Relaxed structures from a DFT study of interstitial N at the Σ5 (310)[001] symmetric tilt grain boundary in L12 Al3Sc

They can include metastable forms and reference structures, such as a clean host or a free molecule. Learned potentials proposed many of the starting structures, and made any amorphous part.

A periodic cell (Al132NSc44), relaxed in r2SCAN with the first 24 atoms held:
177
Lattice="8.1732 0 0 4.0866 12.923 0 0 0 29.1493" pbc="T T T"
Al 3.065 8.679 0.652
Al 7.152 8.679 0.652
Al 3.065 2.18 0.864
Al 7.152 2.18 0.864
Al 1.022 0.281 1.239
Al 5.108 0.281 1.239
Al 5.108 6.674 1.205
Al 9.195 6.674 1.205
Al 3.065 4.714 1.862
Al 7.152 4.714 1.862
Sc 7.152 11.267 1.947
Sc 11.238 11.267 1.947
Al 3.065 8.885 27.265
Al 7.152 8.885 27.265
Al 3.065 2.257 27.366
Al 7.152 2.257 27.366
Sc 5.108 10.694 28.375
Sc 9.195 10.694 28.375
Al 7.152 12.734 28.604
Al 11.238 12.734 28.604
Sc 5.108 3.984 28.725
Sc 9.195 3.984 28.725
Al 3.065 6.12 28.768
Al 7.152 6.12 28.768
Al 5.108 9.315 2.429
Al 9.195 9.315 2.429
Al 1.022 2.921 2.501
Al 5.108 2.921 2.501
Sc 3.065 7.363 3.212
Sc 7.152 7.363 3.211
Al 3.065 0.925 3.252
Al 7.152 0.926 3.252
Al 5.108 5.434 3.845
Al 9.194 5.434 3.846
Al 5.107 11.916 3.847
Al 9.194 11.916 3.847
Sc 3.065 3.524 4.534
Sc 7.152 3.524 4.533
Al 7.151 9.958 4.484
Al 11.237 9.959 4.484
Al 1.021 1.573 5.147
Al 5.108 1.573 5.148
Al 5.107 8.025 5.137
Al 9.195 8.025 5.138
Al 3.063 6.093 5.804
Al 7.151 6.092 5.803
Sc 7.15 12.556 5.782
Sc 11.237 12.557 5.783
Al 5.107 10.613 6.428
Al 9.194 10.612 6.429
Al 5.109 4.159 6.461
Al 9.193 4.159 6.46
Al 3.064 2.212 7.106
Al 7.15 2.217 7.106
Sc 3.064 8.671 7.097
Sc 7.149 8.674 7.089
Al 1.023 0.284 7.731
Al 5.104 0.284 7.731
Al 5.105 6.734 7.724
Al 9.195 6.734 7.723
Sc 3.062 4.791 8.399
Sc 7.15 4.8 8.415
Al 7.149 11.263 8.368
Al 11.236 11.267 8.357
Al 5.106 9.317 9.026
Al 9.192 9.317 9.025
Al 1.021 2.86 9.059
Al 5.104 2.86 9.06
Sc 3.063 0.913 9.684
Sc 7.149 0.911 9.668
Al 3.063 7.374 9.736
Al 7.15 7.392 9.681
Al 5.08 5.467 10.328
Al 9.217 5.467 10.327
Al 5.107 11.92 10.301
Al 9.19 11.919 10.301
Sc 7.149 9.962 10.913
Sc 11.236 9.994 10.877
Al 3.062 3.472 11.025
Al 7.149 3.452 11.007
Al 1.015 1.549 11.66
Al 5.111 1.548 11.66
Al 5.058 8.094 11.712
Al 9.241 8.093 11.711
Sc 7.149 6.09 12.219
Al 7.149 12.472 12.335
Al 11.236 12.513 12.305
Sc 3.063 6.064 12.395
Al 5.125 4.087 12.707
Al 9.173 4.088 12.708
Al 5.072 10.673 12.79
Al 9.224 10.672 12.79
Sc 3.063 2.224 13.803
Sc 7.149 2.257 13.819
Al 1.008 0.193 14.028
Al 5.117 0.192 14.03
Al 5.204 6.742 14.207
Al 9.098 6.742 14.205
N 7.151 6.873 14.233
Sc 3.063 8.851 14.16
Sc 7.147 9.007 14.157
Al 5.067 4.158 15.272
Al 9.239 4.16 15.272
Al 5.078 10.739 15.447
Al 9.22 10.737 15.449
Al 3.064 6.204 15.755
Al 7.151 12.603 15.8
Al 11.238 12.631 15.824
Al 7.152 6.133 15.979
Sc 1.032 1.6 16.546
Sc 5.098 1.599 16.546
Al 5.031 8.199 16.485
Al 9.275 8.197 16.486
Al 3.065 3.572 17.022
Al 7.152 3.55 17.014
Al 7.149 9.974 17.081
Al 11.237 10.007 17.112
Sc 5.097 5.547 17.799
Sc 9.207 5.547 17.8
Al 5.12 11.975 17.855
Al 9.183 11.974 17.855
Al 3.065 0.991 18.448
Al 7.153 0.985 18.445
Al 3.065 7.48 18.444
Al 7.152 7.49 18.427
Al 1.017 2.949 19.077
Al 5.115 2.949 19.077
Sc 5.104 9.397 19.142
Sc 9.199 9.397 19.142
Al 3.065 4.892 19.733
Al 7.151 4.891 19.726
Al 7.151 11.34 19.753
Al 11.238 11.342 19.756
Sc 1.024 0.362 20.377
Sc 5.109 0.362 20.377
Al 5.112 6.827 20.398
Al 9.191 6.827 20.398
Al 3.065 2.312 21.019
Al 7.152 2.308 21.021
Al 3.066 8.759 21.061
Al 7.152 8.767 21.062
Sc 5.11 4.255 21.688
Sc 9.194 4.255 21.688
Al 5.106 10.708 21.702
Al 9.199 10.708 21.702
Al 3.066 6.189 22.33
Al 7.152 6.189 22.326
Al 7.152 12.642 22.32
Al 11.239 12.645 22.323
Al 1.023 1.669 22.952
Al 5.108 1.669 22.952
Sc 5.111 8.127 23.003
Sc 9.195 8.127 23.003
Al 3.065 3.622 23.623
Al 7.152 3.622 23.623
Al 7.153 10.069 23.654
Al 11.239 10.068 23.654
Al 5.107 5.556 24.323
Al 9.196 5.556 24.322
Sc 5.11 12.024 24.26
Sc 9.195 12.024 24.26
Al 3.066 1.018 24.884
Al 7.153 1.018 24.884
Al 7.153 7.449 24.944
Al 3.067 7.45 24.945
Sc 1.022 2.96 25.488
Sc 5.108 2.96 25.488
Al 5.109 9.479 25.595
Al 9.195 9.479 25.594
Al 7.151 11.399 26.231
Al 11.237 11.399 26.23
Al 3.065 4.857 26.341
Al 7.152 4.856 26.344
Al 1.022 0.444 26.9
Al 5.108 0.444 26.9
Sc 5.108 6.896 26.945
Sc 9.194 6.895 26.944

A periodic cell (Al132NSc44), relaxed in r2SCAN with the first 24 atoms held:
177
Lattice="8.1732 0 0 4.0866 12.923 0 0 0 29.1493" pbc="T T T"
Al 3.065 8.679 0.652
Al 7.152 8.679 0.652
Al 3.065 2.18 0.864
Al 7.152 2.18 0.864
Al 1.022 0.281 1.239
Al 5.108 0.281 1.239
Al 5.108 6.674 1.205
Al 9.195 6.674 1.205
Al 3.065 4.714 1.862
Al 7.152 4.714 1.862
Sc 7.152 11.267 1.947
Sc 11.238 11.267 1.947
Al 3.065 8.885 27.265
Al 7.152 8.885 27.265
Al 3.065 2.257 27.366
Al 7.152 2.257 27.366
Sc 5.108 10.694 28.375
Sc 9.195 10.694 28.375
Al 7.152 12.734 28.604
Al 11.238 12.734 28.604
Sc 5.108 3.984 28.725
Sc 9.195 3.984 28.725
Al 3.065 6.12 28.768
Al 7.152 6.12 28.768
Al 5.108 9.313 2.431
Al 9.195 9.313 2.431
Al 1.022 2.921 2.502
Al 5.108 2.922 2.502
Sc 3.065 7.361 3.215
Sc 7.152 7.36 3.215
Al 3.066 0.924 3.253
Al 7.153 0.924 3.253
Al 5.107 5.434 3.849
Al 9.195 5.434 3.849
Al 5.108 11.912 3.848
Al 9.195 11.913 3.848
Sc 3.066 3.524 4.534
Sc 7.152 3.524 4.534
Al 7.15 9.954 4.487
Al 11.237 9.954 4.488
Al 1.021 1.571 5.148
Al 5.109 1.571 5.148
Al 5.107 8.021 5.144
Al 9.195 8.021 5.144
Al 3.065 6.088 5.811
Al 7.151 6.088 5.811
Sc 7.151 12.552 5.783
Sc 11.237 12.551 5.783
Al 5.107 10.604 6.432
Al 9.195 10.604 6.432
Al 5.108 4.16 6.466
Al 9.194 4.16 6.466
Al 3.064 2.214 7.101
Al 7.151 2.212 7.105
Sc 3.063 8.663 7.105
Sc 7.15 8.664 7.102
Al 1.018 0.279 7.725
Al 5.109 0.278 7.725
Al 5.107 6.729 7.742
Al 9.194 6.73 7.742
Sc 3.063 4.793 8.418
Sc 7.15 4.795 8.416
Al 7.15 11.255 8.358
Al 11.236 11.253 8.366
Al 5.106 9.301 9.037
Al 9.194 9.301 9.037
Al 1.017 2.858 9.059
Al 5.109 2.858 9.058
Sc 3.063 0.911 9.652
Sc 7.149 0.902 9.674
Al 3.063 7.368 9.742
Al 7.15 7.366 9.739
Al 5.109 11.91 10.292
Al 9.19 11.909 10.292
Al 5.106 5.477 10.362
Al 9.191 5.477 10.362
Sc 7.149 9.962 10.889
Sc 11.236 9.965 10.91
Al 3.063 3.454 11.01
Al 7.15 3.454 11.009
Al 1.023 1.531 11.635
Al 5.105 1.531 11.636
Al 5.11 8.075 11.768
Al 9.189 8.076 11.768
Al 7.15 12.504 12.268
Al 11.237 12.476 12.326
Sc 3.063 6.041 12.37
Sc 7.15 6.036 12.368
Al 5.105 4.051 12.688
Al 9.194 4.051 12.689
Al 5.143 10.677 12.772
Al 9.158 10.675 12.771
Sc 3.064 2.241 13.788
Sc 7.151 2.229 13.781
Al 1.061 0.207 14.009
Al 5.067 0.208 14.009
Al 5.11 6.802 14.2
Al 9.193 6.801 14.2
Sc 3.065 8.961 14.164
Sc 7.151 8.977 14.182
Al 5.103 4.232 15.228
Al 9.205 4.23 15.229
Al 5.02 10.753 15.422
Al 9.281 10.752 15.421
N 11.237 10.786 15.518
Al 11.238 12.72 15.715
Al 7.152 6.241 15.782
Al 3.065 6.273 15.801
Al 7.153 12.595 15.829
Sc 1.023 1.629 16.515
Sc 5.108 1.63 16.515
Al 5.144 8.177 16.474
Al 9.161 8.176 16.474
Al 3.065 3.592 17.005
Al 7.152 3.584 17.005
Al 7.151 10.035 17.072
Al 11.236 9.935 17.233
Sc 5.115 5.54 17.798
Sc 9.189 5.539 17.798
Al 5.162 12.001 17.865
Al 9.14 12.001 17.866
Al 3.065 1.015 18.439
Al 7.151 0.98 18.42
Al 3.066 7.459 18.426
Al 7.152 7.487 18.41
Al 1.012 2.955 19.066
Al 5.12 2.957 19.065
Sc 5.113 9.395 19.119
Sc 9.189 9.395 19.12
Al 3.065 4.885 19.725
Al 7.152 4.894 19.727
Al 7.151 11.353 19.744
Al 11.238 11.354 19.731
Sc 1.024 0.377 20.387
Sc 5.107 0.378 20.387
Al 5.106 6.827 20.393
Al 9.198 6.826 20.393
Al 3.065 2.318 21.016
Al 7.152 2.318 21.013
Al 3.065 8.764 21.05
Al 7.152 8.766 21.049
Sc 5.11 4.257 21.685
Sc 9.194 4.256 21.686
Al 5.102 10.71 21.691
Al 9.202 10.71 21.692
Al 3.066 6.193 22.319
Al 7.153 6.195 22.322
Al 7.152 12.648 22.317
Al 11.239 12.648 22.318
Al 1.023 1.675 22.952
Al 5.106 1.675 22.952
Sc 5.109 8.13 23
Sc 9.196 8.131 23.001
Al 3.066 3.627 23.624
Al 7.152 3.624 23.622
Al 7.152 10.071 23.647
Al 11.239 10.071 23.648
Al 5.108 5.56 24.32
Al 9.195 5.56 24.32
Sc 5.108 12.026 24.252
Sc 9.196 12.026 24.253
Al 3.066 1.021 24.885
Al 7.152 1.02 24.883
Al 3.066 7.453 24.94
Al 7.153 7.455 24.941
Sc 1.021 2.962 25.489
Sc 5.109 2.962 25.489
Al 5.109 9.481 25.591
Al 9.195 9.481 25.591
Al 7.151 11.399 26.229
Al 11.238 11.399 26.228
Al 3.065 4.859 26.341
Al 7.152 4.859 26.341
Al 1.021 0.444 26.899
Al 5.109 0.445 26.899
Sc 5.108 6.898 26.943
Sc 9.195 6.898 26.942

A periodic cell (Al132NSc44), relaxed in r2SCAN with the first 24 atoms held:
177
Lattice="8.1732 0 0 4.0866 12.923 0 0 0 29.1493" pbc="T T T"
Al 3.065 8.679 0.652
Al 7.152 8.679 0.652
Al 3.065 2.18 0.864
Al 7.152 2.18 0.864
Al 1.022 0.281 1.239
Al 5.108 0.281 1.239
Al 5.108 6.674 1.205
Al 9.195 6.674 1.205
Al 3.065 4.714 1.862
Al 7.152 4.714 1.862
Sc 7.152 11.267 1.947
Sc 11.238 11.267 1.947
Al 3.065 8.885 27.265
Al 7.152 8.885 27.265
Al 3.065 2.257 27.366
Al 7.152 2.257 27.366
Sc 5.108 10.694 28.375
Sc 9.195 10.694 28.375
Al 7.152 12.734 28.604
Al 11.238 12.734 28.604
Sc 5.108 3.984 28.725
Sc 9.195 3.984 28.725
Al 3.065 6.12 28.768
Al 7.152 6.12 28.768
Al 5.108 9.307 2.431
Al 9.195 9.307 2.43
Al 1.022 2.915 2.502
Al 5.108 2.915 2.501
Sc 3.065 7.349 3.217
Sc 7.152 7.349 3.217
Al 3.065 0.916 3.251
Al 7.152 0.916 3.251
Al 9.195 5.419 3.85
Al 5.107 11.901 3.845
Al 9.194 11.898 3.846
Al 5.108 5.419 3.852
Sc 3.066 3.508 4.534
Sc 7.152 3.508 4.534
Al 7.151 9.938 4.483
Al 11.238 9.938 4.483
Al 1.022 1.553 5.147
Al 5.108 1.555 5.146
Al 5.108 8.001 5.144
Al 9.195 7.999 5.144
Al 3.061 6.064 5.818
Al 7.153 6.063 5.818
Sc 7.152 12.53 5.777
Sc 11.235 12.531 5.777
Al 5.107 10.581 6.425
Al 9.194 10.578 6.423
Al 5.107 4.135 6.472
Al 9.194 4.13 6.472
Al 3.066 2.188 7.102
Al 7.149 2.187 7.102
Sc 3.065 8.635 7.099
Sc 7.15 8.635 7.1
Al 1.02 0.246 7.712
Al 5.107 0.246 7.719
Al 5.107 6.695 7.746
Al 9.194 6.697 7.75
Al 7.148 11.221 8.35
Sc 3.061 4.755 8.436
Sc 7.151 4.755 8.437
Al 11.238 11.221 8.35
Al 1.019 2.809 9.046
Al 5.106 9.262 9.028
Al 9.193 9.265 9.024
Al 5.106 2.819 9.071
Sc 3.07 0.86 9.649
Sc 7.142 0.86 9.648
Al 3.068 7.333 9.732
Al 7.144 7.334 9.732
Al 5.106 11.864 10.28
Al 9.193 11.863 10.283
Al 5.105 5.424 10.371
Al 9.192 5.44 10.364
Sc 7.155 9.924 10.887
Sc 11.23 9.923 10.887
Al 3.029 3.4 11.042
Al 7.183 3.401 11.043
Al 1.02 1.449 11.58
Al 5.107 1.492 11.64
Al 5.106 8.033 11.746
Al 9.193 8.034 11.743
Al 7.167 12.431 12.293
Al 11.219 12.432 12.292
Sc 3.064 6.005 12.355
Sc 7.149 6.005 12.354
Al 5.105 3.984 12.712
Al 9.193 3.993 12.8
Al 5.106 10.606 12.76
Al 9.193 10.633 12.773
Sc 3.002 2.171 13.788
Sc 7.212 2.171 13.79
Al 1.02 0.048 13.988
Al 5.107 0.169 14.031
Al 9.194 6.826 14.145
Sc 3.056 8.929 14.145
Sc 7.158 8.93 14.144
Al 5.108 6.815 14.18
N 1.021 2.966 14.425
Al 5.11 4.3 15.253
Al 9.196 4.503 15.421
Al 5.105 10.7 15.443
Al 9.193 10.739 15.428
Al 3.072 6.325 15.811
Al 7.145 6.326 15.814
Al 7.131 12.692 15.812
Al 11.261 12.69 15.813
Sc 1.021 1.802 16.361
Al 5.108 8.223 16.436
Al 9.196 8.207 16.429
Sc 5.11 1.716 16.497
Al 3.102 3.682 17.137
Al 7.117 3.681 17.138
Al 7.156 10.039 17.064
Al 11.23 10.036 17.062
Sc 5.109 5.624 17.845
Al 9.194 12.048 17.799
Al 5.109 12.074 17.785
Sc 9.195 5.601 17.873
Al 3.048 1.057 18.397
Al 7.17 1.057 18.398
Al 3.067 7.53 18.453
Al 7.15 7.531 18.453
Al 1.02 2.99 19.086
Al 5.109 3.001 19.085
Sc 5.107 9.441 19.101
Sc 9.194 9.443 19.101
Al 7.146 11.394 19.71
Al 11.241 11.395 19.71
Al 3.071 4.936 19.76
Al 7.143 4.936 19.76
Sc 1.023 0.402 20.362
Sc 5.109 0.4 20.352
Al 5.109 6.878 20.414
Al 9.195 6.877 20.422
Al 3.062 2.344 21.018
Al 7.154 2.344 21.018
Al 3.065 8.806 21.049
Al 7.151 8.805 21.05
Sc 5.108 4.288 21.699
Sc 9.195 4.29 21.703
Al 5.108 10.743 21.678
Al 9.195 10.741 21.679
Al 3.065 6.226 22.34
Al 7.151 6.227 22.339
Al 7.152 12.674 22.303
Al 11.238 12.674 22.303
Al 1.021 1.693 22.95
Al 5.108 1.692 22.946
Sc 5.109 8.16 23.005
Sc 9.196 8.161 23.008
Al 3.066 3.642 23.628
Al 7.152 3.642 23.628
Al 7.153 10.095 23.642
Al 11.239 10.095 23.641
Sc 5.108 12.042 24.248
Sc 9.195 12.042 24.248
Al 5.108 5.578 24.33
Al 9.195 5.579 24.329
Al 3.065 1.034 24.876
Al 7.153 1.034 24.877
Al 3.067 7.469 24.944
Al 7.154 7.469 24.944
Sc 1.022 2.974 25.492
Sc 5.108 2.973 25.491
Al 5.108 9.494 25.592
Al 9.195 9.494 25.593
Al 7.151 11.409 26.227
Al 11.238 11.408 26.227
Al 3.065 4.868 26.344
Al 7.152 4.867 26.345
Al 1.021 0.449 26.898
Al 5.108 0.451 26.898
Sc 5.108 6.906 26.948
Sc 9.195 6.905 26.946

A periodic cell (Al132NSc44), relaxed in r2SCAN with the first 24 atoms held:
177
Lattice="8.1732 0 0 4.0866 12.923 0 0 0 29.1493" pbc="T T T"
Al 3.065 8.679 0.652
Al 7.152 8.679 0.652
Al 3.065 2.18 0.864
Al 7.152 2.18 0.864
Al 1.022 0.281 1.239
Al 5.108 0.281 1.239
Al 5.108 6.674 1.205
Al 9.195 6.674 1.205
Al 3.065 4.714 1.862
Al 7.152 4.714 1.862
Sc 7.152 11.267 1.947
Sc 11.238 11.267 1.947
Al 3.065 8.885 27.265
Al 7.152 8.885 27.265
Al 3.065 2.257 27.366
Al 7.152 2.257 27.366
Sc 5.108 10.694 28.375
Sc 9.195 10.694 28.375
Al 7.152 12.734 28.604
Al 11.238 12.734 28.604
Sc 5.108 3.984 28.725
Sc 9.195 3.984 28.725
Al 3.065 6.12 28.768
Al 7.152 6.12 28.768
Al 5.107 9.309 2.429
Al 9.195 9.308 2.429
Al 1.022 2.915 2.502
Al 5.109 2.915 2.502
Sc 3.065 7.351 3.216
Sc 7.152 7.351 3.215
Al 3.065 0.915 3.254
Al 7.152 0.916 3.252
Al 5.108 5.421 3.849
Al 9.194 5.421 3.849
Al 5.109 11.902 3.848
Al 9.193 11.901 3.848
Sc 3.065 3.508 4.534
Sc 7.152 3.508 4.535
Al 7.151 9.941 4.481
Al 11.237 9.939 4.484
Al 5.106 8.003 5.141
Al 9.196 8.005 5.141
Al 1.023 1.554 5.151
Al 5.107 1.555 5.151
Al 3.064 6.068 5.813
Al 7.15 6.064 5.812
Sc 7.151 12.53 5.789
Sc 11.237 12.535 5.777
Al 5.107 10.582 6.424
Al 9.195 10.582 6.424
Al 5.109 4.133 6.468
Al 9.193 4.133 6.468
Al 3.064 2.186 7.106
Al 7.15 2.185 7.111
Sc 3.063 8.64 7.108
Sc 7.15 8.637 7.085
Al 1.018 0.251 7.729
Al 5.109 0.252 7.729
Al 5.109 6.702 7.739
Al 9.191 6.702 7.739
Al 11.236 11.235 8.335
Sc 3.063 4.756 8.416
Sc 7.149 4.764 8.423
Al 7.15 11.219 8.368
Al 5.129 9.266 9.015
Al 9.17 9.267 9.014
Al 1.016 2.821 9.068
Al 5.108 2.822 9.068
Sc 3.062 0.876 9.67
Sc 7.149 0.859 9.681
Al 3.064 7.317 9.725
Al 7.15 7.344 9.743
Al 5.118 11.886 10.287
Al 9.18 11.887 10.288
Al 5.104 5.436 10.36
Al 9.193 5.436 10.36
Sc 11.236 9.922 10.851
Al 3.063 3.422 11.012
Al 7.149 3.405 11.019
Sc 7.149 9.953 10.955
Al 1.026 1.485 11.664
Al 5.099 1.485 11.664
Al 5.146 8 11.718
Al 9.154 8.001 11.719
Al 7.149 12.501 12.321
Al 11.236 12.517 12.344
Sc 3.063 6.016 12.37
Sc 7.15 5.968 12.382
Al 5.098 4.01 12.686
Al 9.201 4.01 12.685
Al 5.051 10.681 12.838
Al 9.248 10.681 12.838
N 11.236 10.631 12.857
Sc 3.063 2.222 13.799
Sc 7.149 2.24 13.821
Al 1.033 0.203 14.064
Al 5.094 0.202 14.063
Sc 7.149 8.952 14.145
Al 5.109 6.82 14.183
Al 9.193 6.82 14.185
Sc 3.064 8.968 14.161
Al 5.125 4.275 15.218
Al 9.181 4.275 15.218
Al 5.13 10.773 15.492
Al 9.168 10.773 15.491
Al 3.065 6.256 15.773
Al 7.151 6.266 15.783
Al 7.152 12.7 15.861
Al 11.239 12.69 15.856
Al 5.115 8.218 16.44
Al 9.189 8.219 16.441
Sc 1.025 1.708 16.538
Sc 5.106 1.708 16.538
Al 3.066 3.647 17.006
Al 7.152 3.642 17.027
Al 7.15 10.021 17.092
Al 11.236 10.044 17.081
Sc 5.106 5.586 17.796
Sc 9.198 5.586 17.796
Al 5.106 12.052 17.851
Al 9.197 12.052 17.85
Al 3.066 1.054 18.447
Al 7.153 1.052 18.439
Al 3.065 7.518 18.426
Al 7.152 7.511 18.435
Al 1.024 3.004 19.078
Al 5.11 3.004 19.078
Sc 5.107 9.434 19.108
Sc 9.194 9.434 19.108
Al 3.065 4.935 19.731
Al 7.151 4.933 19.731
Al 7.151 11.387 19.736
Al 11.237 11.386 19.737
Sc 1.023 0.406 20.379
Sc 5.11 0.407 20.379
Al 5.108 6.864 20.393
Al 9.196 6.864 20.393
Al 3.065 2.349 21.025
Al 7.151 2.349 21.024
Al 3.065 8.794 21.046
Al 7.151 8.794 21.046
Sc 5.109 4.287 21.691
Sc 9.196 4.288 21.691
Al 5.109 10.737 21.688
Al 9.194 10.737 21.688
Al 3.065 6.222 22.321
Al 7.152 6.222 22.32
Al 7.152 12.671 22.317
Al 11.239 12.672 22.316
Al 1.022 1.695 22.954
Al 5.108 1.696 22.954
Sc 5.109 8.155 22.999
Sc 9.195 8.154 22.999
Al 3.066 3.645 23.626
Al 7.152 3.645 23.625
Al 7.152 10.09 23.644
Al 11.239 10.091 23.644
Al 5.108 5.577 24.321
Al 9.194 5.577 24.321
Sc 5.109 12.041 24.254
Sc 9.195 12.041 24.254
Al 3.066 1.034 24.882
Al 7.152 1.034 24.881
Al 3.067 7.468 24.94
Al 7.153 7.469 24.939
Sc 1.022 2.975 25.492
Sc 5.109 2.975 25.492
Al 5.108 9.492 25.592
Al 9.195 9.492 25.592
Al 7.151 11.406 26.229
Al 11.238 11.407 26.229
Al 3.066 4.867 26.342
Al 7.152 4.867 26.342
Al 1.021 0.45 26.899
Al 5.108 0.45 26.899
Sc 5.108 6.904 26.944
Sc 9.194 6.904 26.944

A periodic cell (Al132NSc44), relaxed in r2SCAN with the first 24 atoms held:
177
Lattice="8.1732 0 0 4.0866 12.923 0 0 0 29.1493" pbc="T T T"
Al 3.065 8.679 0.652
Al 7.152 8.679 0.652
Al 3.065 2.18 0.864
Al 7.152 2.18 0.864
Al 1.022 0.281 1.239
Al 5.108 0.281 1.239
Al 5.108 6.674 1.205
Al 9.195 6.674 1.205
Al 3.065 4.714 1.862
Al 7.152 4.714 1.862
Sc 7.152 11.267 1.947
Sc 11.238 11.267 1.947
Al 3.065 8.885 27.265
Al 7.152 8.885 27.265
Al 3.065 2.257 27.366
Al 7.152 2.257 27.366
Sc 5.108 10.694 28.375
Sc 9.195 10.694 28.375
Al 7.152 12.734 28.604
Al 11.238 12.734 28.604
Sc 5.108 3.984 28.725
Sc 9.195 3.984 28.725
Al 3.065 6.12 28.768
Al 7.152 6.12 28.768
Al 5.109 9.313 2.434
Al 9.194 9.312 2.432
Al 1.02 2.92 2.504
Al 5.11 2.921 2.504
Sc 3.065 7.362 3.214
Sc 7.152 7.359 3.223
Al 3.064 0.923 3.253
Al 7.152 0.924 3.254
Al 5.107 11.91 3.849
Al 9.195 11.91 3.849
Al 5.104 5.434 3.854
Al 9.197 5.434 3.854
Sc 3.065 3.519 4.534
Sc 7.152 3.527 4.542
Al 7.15 9.951 4.49
Al 11.237 9.952 4.487
Al 1.02 1.571 5.15
Al 5.11 1.571 5.149
Al 5.108 8.019 5.151
Al 9.194 8.019 5.151
Al 3.064 6.085 5.812
Al 7.15 6.093 5.833
Sc 11.237 12.549 5.786
Sc 7.15 12.552 5.781
Al 5.11 10.601 6.43
Al 9.192 10.601 6.431
Al 5.108 4.158 6.471
Al 9.194 4.158 6.471
Al 3.064 2.209 7.104
Al 7.15 2.212 7.106
Sc 3.063 8.659 7.109
Sc 7.15 8.662 7.128
Al 1.02 0.28 7.725
Al 5.106 0.279 7.724
Al 5.093 6.726 7.758
Al 9.206 6.726 7.758
Al 7.149 11.265 8.348
Sc 3.062 4.785 8.419
Sc 7.148 4.795 8.439
Al 11.236 11.252 8.37
Al 5.097 9.299 9.035
Al 9.201 9.299 9.034
Al 1.017 2.849 9.063
Al 5.107 2.849 9.063
Sc 3.063 0.896 9.669
Sc 7.149 0.905 9.661
Al 3.062 7.348 9.706
Al 7.149 7.36 9.806
Al 5.092 11.92 10.288
Al 9.207 11.92 10.289
Al 5.096 5.442 10.36
Al 9.201 5.442 10.36
Sc 11.236 9.945 10.912
Sc 7.15 10.01 10.896
Al 3.061 3.432 11.011
Al 7.148 3.422 11.022
Al 1.021 1.514 11.65
Al 5.103 1.514 11.649
N 7.15 8.007 11.748
Al 5.133 8.056 11.775
Al 9.166 8.055 11.773
Sc 3.062 6.034 12.34
Al 7.149 12.501 12.328
Al 11.236 12.501 12.305
Sc 7.148 5.947 12.445
Al 5.077 4.005 12.695
Al 9.219 4.006 12.695
Al 5.086 10.715 12.8
Al 9.214 10.714 12.8
Sc 3.062 2.215 13.812
Sc 7.148 2.228 13.799
Al 1.014 0.187 14.042
Al 5.111 0.187 14.042
Sc 3.061 8.916 14.142
Sc 7.149 8.863 14.059
Al 5.068 6.746 14.247
Al 9.232 6.745 14.248
Al 5.137 4.208 15.232
Al 9.168 4.208 15.233
Al 5.121 10.724 15.435
Al 9.177 10.723 15.434
Al 3.064 6.236 15.824
Al 7.151 6.247 15.776
Al 7.152 12.641 15.822
Al 11.239 12.634 15.835
Al 5.112 8.208 16.444
Al 9.19 8.208 16.445
Sc 1.022 1.649 16.532
Sc 5.11 1.649 16.531
Al 3.066 3.596 17.003
Al 7.152 3.596 17.024
Al 7.15 9.997 17.074
Al 11.236 10.002 17.075
Sc 5.11 5.558 17.787
Sc 9.192 5.557 17.787
Al 5.108 11.992 17.827
Al 9.195 11.992 17.826
Al 3.066 1.005 18.43
Al 7.152 1.008 18.432
Al 3.065 7.489 18.434
Al 7.151 7.485 18.429
Al 1.025 2.965 19.07
Al 5.107 2.965 19.07
Sc 5.109 9.399 19.113
Sc 9.192 9.399 19.113
Al 3.064 4.901 19.724
Al 7.151 4.901 19.724
Al 11.237 11.348 19.729
Al 7.151 11.351 19.729
Sc 1.024 0.369 20.363
Sc 5.108 0.369 20.364
Al 5.108 6.833 20.389
Al 9.195 6.833 20.389
Al 3.065 2.318 21.013
Al 7.151 2.318 21.012
Al 3.065 8.765 21.046
Al 7.152 8.765 21.046
Sc 5.109 4.26 21.684
Sc 9.195 4.261 21.684
Al 5.109 10.711 21.685
Al 9.195 10.711 21.684
Al 3.065 6.196 22.318
Al 7.152 6.197 22.318
Al 7.152 12.648 22.309
Al 11.239 12.647 22.308
Al 1.022 1.672 22.945
Al 5.108 1.672 22.945
Sc 5.108 8.132 22.996
Sc 9.196 8.132 22.996
Al 3.066 3.624 23.618
Al 7.152 3.624 23.618
Al 7.152 10.071 23.643
Al 11.239 10.071 23.643
Sc 5.109 12.025 24.25
Sc 9.195 12.025 24.25
Al 5.108 5.559 24.317
Al 9.195 5.56 24.317
Al 3.066 1.02 24.878
Al 7.152 1.02 24.878
Al 3.067 7.454 24.939
Al 7.153 7.455 24.939
Sc 1.022 2.962 25.485
Sc 5.108 2.962 25.485
Al 5.109 9.481 25.59
Al 9.195 9.481 25.59
Al 7.151 11.4 26.226
Al 11.237 11.4 26.226
Al 3.066 4.858 26.341
Al 7.152 4.858 26.341
Al 1.022 0.443 26.896
Al 5.108 0.444 26.896
Sc 5.108 6.897 26.942
Sc 9.195 6.897 26.941
